Relaxed surfaces of In2SiF6 (Fm-3m)

Miller indices refer to the conventional cell with roughly a = 8.5 Å. A slab's termination, or an adsorbate's site, needn't be the most stable one. Unless it was free, the lattice is the bulk crystal's, which may come from another functional.

A (111) slab (18 F, 6 In and 3 Si atoms), relaxed in r2SCAN:
27
Lattice="5.967 0 0 -2.9835 5.1676 0 0 0 26.5202" pbc="T T F"
In 2.984 1.723 7.33
F 0 1.399 7.423
F -1.772 4.468 7.423
F 1.772 4.468 7.423
Si 0 0 8.359
F 1.206 0.696 9.366
F 4.761 0.696 9.366
F 2.984 3.775 9.366
In 0 3.445 9.598
In 0 0 12.037
F -1.202 2.751 12.279
F 1.202 2.751 12.279
F 0 4.833 12.279
Si 0 3.445 13.26
F 0 2.057 14.241
F -1.202 4.139 14.241
F 1.202 4.139 14.241
In 2.984 1.723 14.483
In 0 3.445 16.922
F 1.778 1.026 17.155
F 4.189 1.026 17.155
F 2.984 3.115 17.155
Si 2.984 1.723 18.161
F 2.984 0.323 19.097
F 1.772 2.422 19.097
F 4.195 2.422 19.097
In 0 0 19.19
